Relaxed structures from a DFT study of Mo at the coincidence interface of Rh(111) with O-terminated α-quartz SiO2(0001)

They can include metastable forms and reference structures, such as a clean host or a free molecule. Learned potentials proposed many of the starting structures, and made any amorphous part.

A slab (MoO48Rh91Si20, net moment 4.2 μB), relaxed in r2SCAN with the first 25 atoms held:
160
Lattice="9.4058 2.3273 0 -6.7184 6.982 0 0 0 39.36" pbc="T T F"
Si 6.759 2.801 15.211
Si -1.368 5.138 15.159
Si 3.538 5.823 15.162
Si 2.086 1.313 15.308
O 3.373 4.377 15.846
O -1.417 3.805 16.044
O 6.399 4.162 15.973
O -1.533 6.417 16.189
O -4.511 6.906 16.183
O 1.36 2.375 16.344
O -0.164 8.589 16.314
O 3.611 6.901 16.414
Rh -2.983 6.443 17.659
Rh 3.714 4.147 17.835
Rh -0.254 1.803 17.93
Rh 5.121 1.808 17.916
Rh 1.062 4.144 17.946
Rh 6.403 4.155 17.924
Rh -0.327 6.392 17.92
Rh 5.032 6.444 17.935
Rh -5.687 6.505 17.917
Rh 1.053 8.769 17.938
Rh 2.431 1.874 18.037
Rh -1.655 4.065 17.965
Rh 2.333 6.461 17.959
O -1.009 1.523 6.526
O 3.76 2.567 6.522
O -4.146 4.895 6.54
O 0.38 6.107 6.5
O 3.198 3.74 7.469
O -4.701 6.044 7.519
O -0.065 7.269 7.523
O -1.518 2.645 7.561
Si 0.859 6.035 8.043
Si -0.592 1.414 8.086
Si 4.125 2.56 8.098
Si -3.801 4.829 8.12
O 2.368 6.276 8.49
O 0.896 1.686 8.586
O 5.584 2.908 8.636
O -2.351 5.137 8.697
O 3.455 1.51 9.122
O 8.156 2.642 9.066
O 0.23 5.002 9.106
O 4.898 6.104 9.116
Si 1.969 1.363 9.742
Si 6.69 2.545 9.748
Si 3.395 5.96 9.691
Si -1.219 4.814 9.792
O 3.217 4.478 10.315
O -4.935 6.851 10.319
O -0.269 8.047 10.334
O -1.295 3.297 10.352
O 3.126 7.01 10.892
O 1.785 2.401 10.975
O 6.607 3.58 10.986
O -1.405 5.822 11.043
Si -5.677 6.042 11.511
Si -2.098 2.58 11.568
Si 2.478 3.737 11.56
Si -0.883 7.244 11.599
O -3.243 3.576 12.083
O 1.358 4.684 12.221
O 2.532 9.227 12.166
O -2.122 8.008 12.301
O 3.555 3.381 12.708
O -4.617 5.713 12.672
O 0.302 7.035 12.677
O -1.087 2.245 12.791
Si -3.703 4.544 13.283
Si -0.312 0.957 13.398
Si 4.353 2.175 13.425
Si 1.047 5.783 13.367
O 5.796 2.666 13.923
O 1.147 1.296 13.987
O -2.453 5.268 13.987
O 2.384 6.27 14.119
O 4.922 5.984 14.36
O 0.096 5.159 14.495
O 8.267 2.674 14.642
O 3.553 1.639 14.726
Rh 5.074 3.373 20.046
Rh 7.77 3.384 20.046
Rh 1.029 5.691 20.043
Rh 1.056 1.027 20.118
Rh 3.757 1.04 20.054
Rh -3.015 3.375 20.058
Rh -0.314 3.374 20.117
Rh 2.403 3.378 20.123
Rh -4.314 5.701 20.071
Rh -1.671 5.696 20.063
Rh 3.726 5.69 20.124
Rh -0.296 8.009 20.128
Rh 2.403 8.039 20.058
Rh -1.639 2.572 22.274
Rh 1.048 2.577 22.289
Rh 3.738 2.574 22.261
Rh 6.426 2.579 22.284
Rh 9.105 2.572 22.257
Rh -2.989 4.918 22.256
Rh -0.308 4.897 22.292
Rh 2.388 4.91 22.284
Rh 5.078 4.902 22.267
Rh -4.327 7.23 22.267
Rh -1.626 7.234 22.296
Rh 1.044 7.225 22.273
Rh 3.73 7.228 22.296
Rh -0.296 1.801 24.472
Rh 2.396 1.799 24.479
Rh 5.077 1.802 24.483
Rh -1.646 4.13 24.465
Rh 1.046 4.13 24.478
Rh 3.736 4.123 24.471
Rh 6.418 4.129 24.469
Rh -5.672 6.455 24.472
Rh -2.987 6.451 24.465
Rh -0.301 6.459 24.478
Rh 2.393 6.46 24.477
Rh 5.074 6.454 24.477
Rh 1.045 8.787 24.476
Rh -2.97 3.36 26.641
Rh 1.044 1.033 26.672
Rh 3.731 1.012 26.657
Rh -0.289 3.352 26.684
Rh 2.386 3.361 26.675
Rh 5.075 3.358 26.68
Rh 7.765 3.361 26.678
Rh -4.334 5.675 26.683
Rh -1.637 5.68 26.679
Rh 1.032 5.696 26.651
Rh 3.732 5.681 26.691
Rh -0.298 8.021 26.7
Rh 2.394 8.014 26.674
Rh -1.643 2.596 28.859
Rh 1.049 2.576 28.866
Rh 3.736 2.585 28.889
Rh 6.422 2.58 28.877
Rh 9.103 2.579 28.868
Rh -2.981 4.913 28.854
Rh -0.3 4.914 28.862
Rh 2.399 4.904 28.883
Rh 5.07 4.902 28.89
Rh -4.317 7.233 28.857
Rh -1.64 7.233 28.867
Rh 1.041 7.234 28.858
Rh 3.735 7.241 28.867
Mo 3.732 4.127 30.935
Rh -0.272 1.809 31.021
Rh 2.372 1.829 31.031
Rh -1.667 4.129 31.022
Rh 1.082 4.126 31.035
Rh 6.424 4.133 31.032
Rh -5.684 6.441 31.023
Rh -3.043 6.444 31.041
Rh 5.068 6.434 31.033
Rh 2.421 6.457 31.033
Rh 1.04 8.808 31.034
Rh 5.059 1.917 31.066
Rh -0.195 6.398 31.051
Rh -1.597 7.224 32.877

A slab (O48Rh92Si20, net moment 5.8 μB), relaxed in r2SCAN with the first 25 atoms held:
160
Lattice="9.4058 2.3273 0 -6.7184 6.982 0 0 0 39.36" pbc="T T F"
Si 6.759 2.801 15.211
Si -1.368 5.138 15.159
Si 3.538 5.823 15.162
Si 2.086 1.313 15.308
O 3.373 4.377 15.846
O -1.417 3.805 16.044
O 6.399 4.162 15.973
O -1.533 6.417 16.189
O -4.511 6.906 16.183
O 1.36 2.375 16.344
O -0.164 8.589 16.314
O 3.611 6.901 16.414
Rh -2.983 6.443 17.659
Rh 3.714 4.147 17.835
Rh -0.254 1.803 17.93
Rh 5.121 1.808 17.916
Rh 1.062 4.144 17.946
Rh 6.403 4.155 17.924
Rh -0.327 6.392 17.92
Rh 5.032 6.444 17.935
Rh -5.687 6.505 17.917
Rh 1.053 8.769 17.938
Rh 2.431 1.874 18.037
Rh -1.655 4.065 17.965
Rh 2.333 6.461 17.959
O -1.002 1.521 6.529
O 3.766 2.563 6.524
O -4.152 4.899 6.542
O 0.379 6.111 6.5
O 3.205 3.736 7.47
O -4.705 6.046 7.522
O -0.065 7.273 7.525
O -1.511 2.644 7.563
Si 0.857 6.037 8.044
Si -0.585 1.414 8.09
Si 4.132 2.558 8.101
Si -3.805 4.83 8.121
O 2.367 6.276 8.493
O 0.902 1.686 8.589
O 5.59 2.907 8.637
O -2.354 5.137 8.696
O 3.462 1.509 9.127
O 8.162 2.643 9.072
O 0.227 5.003 9.106
O 4.896 6.105 9.117
Si 1.975 1.363 9.746
Si 3.393 5.96 9.693
Si 6.695 2.545 9.751
Si -1.222 4.816 9.792
O 3.217 4.478 10.317
O -4.931 6.849 10.321
O -0.265 8.047 10.336
O -1.296 3.299 10.353
O 3.125 7.011 10.894
O 1.789 2.399 10.979
O 6.608 3.58 10.989
O -1.408 5.824 11.042
Si -5.677 6.043 11.512
Si -2.098 2.581 11.57
Si 2.479 3.737 11.562
Si -0.884 7.245 11.6
O -3.245 3.577 12.083
O 1.357 4.685 12.221
O 2.533 9.23 12.165
O -2.123 8.011 12.3
O 3.555 3.383 12.711
O -4.619 5.714 12.675
O 0.3 7.034 12.68
O -1.087 2.248 12.793
Si -3.704 4.545 13.284
Si -0.313 0.959 13.398
Si 4.353 2.176 13.426
Si 1.046 5.782 13.369
O 5.796 2.666 13.923
O 1.147 1.296 13.987
O -2.452 5.268 13.986
O 2.384 6.27 14.118
O 4.922 5.984 14.361
O 0.097 5.158 14.497
O 8.267 2.674 14.641
O 3.553 1.639 14.727
Rh 5.074 3.372 20.045
Rh 7.771 3.383 20.047
Rh 1.03 5.691 20.043
Rh 1.056 1.027 20.119
Rh 3.757 1.039 20.054
Rh -3.014 3.373 20.058
Rh -0.313 3.373 20.117
Rh 2.403 3.378 20.122
Rh -4.314 5.701 20.071
Rh -1.672 5.695 20.061
Rh 3.727 5.689 20.123
Rh -0.296 8.009 20.128
Rh 2.403 8.038 20.058
Rh -1.639 2.572 22.276
Rh 1.047 2.578 22.29
Rh 3.738 2.572 22.26
Rh 6.425 2.576 22.285
Rh 9.105 2.571 22.258
Rh -2.987 4.916 22.253
Rh -0.307 4.899 22.29
Rh 2.388 4.909 22.282
Rh 5.078 4.901 22.266
Rh -4.327 7.228 22.27
Rh -1.629 7.231 22.293
Rh 1.042 7.224 22.275
Rh 3.732 7.227 22.296
Rh -0.296 1.8 24.472
Rh 2.397 1.797 24.477
Rh 5.077 1.797 24.48
Rh -1.649 4.13 24.473
Rh 1.044 4.13 24.476
Rh 3.736 4.121 24.465
Rh 6.418 4.129 24.467
Rh -5.671 6.454 24.472
Rh -2.984 6.454 24.472
Rh -0.299 6.454 24.485
Rh 2.392 6.457 24.475
Rh 5.077 6.454 24.473
Rh 1.044 8.783 24.476
Rh 1.042 1.031 26.669
Rh 3.733 1.026 26.679
Rh -2.983 3.349 26.663
Rh -0.295 3.349 26.681
Rh 2.384 3.361 26.669
Rh 5.075 3.352 26.674
Rh 7.767 3.355 26.672
Rh -4.329 5.679 26.68
Rh -1.636 5.677 26.684
Rh 1.046 5.685 26.676
Rh 3.735 5.68 26.683
Rh -0.293 8.012 26.697
Rh 2.397 8.014 26.669
Rh 2.391 4.907 28.849
Rh -1.642 2.587 28.859
Rh 1.056 2.574 28.858
Rh 3.735 2.572 28.856
Rh 6.418 2.578 28.864
Rh 9.103 2.578 28.853
Rh -2.981 4.907 28.855
Rh -0.297 4.91 28.863
Rh 5.081 4.903 28.85
Rh -4.322 7.232 28.857
Rh -1.641 7.232 28.876
Rh 1.045 7.234 28.86
Rh 3.736 7.234 28.855
Rh -0.296 1.802 31.009
Rh 2.383 1.802 31.017
Rh 5.073 1.9 31.046
Rh -1.639 4.128 31.02
Rh 1.05 4.12 31.012
Rh 3.728 4.137 31.011
Rh 6.429 4.139 31.014
Rh -3.067 6.403 31.042
Rh -0.208 6.414 31.048
Rh 5.071 6.447 31.012
Rh -5.684 6.459 31.011
Rh 2.401 6.458 31.011
Rh 1.05 8.793 31.019
Rh -1.646 7.23 32.864
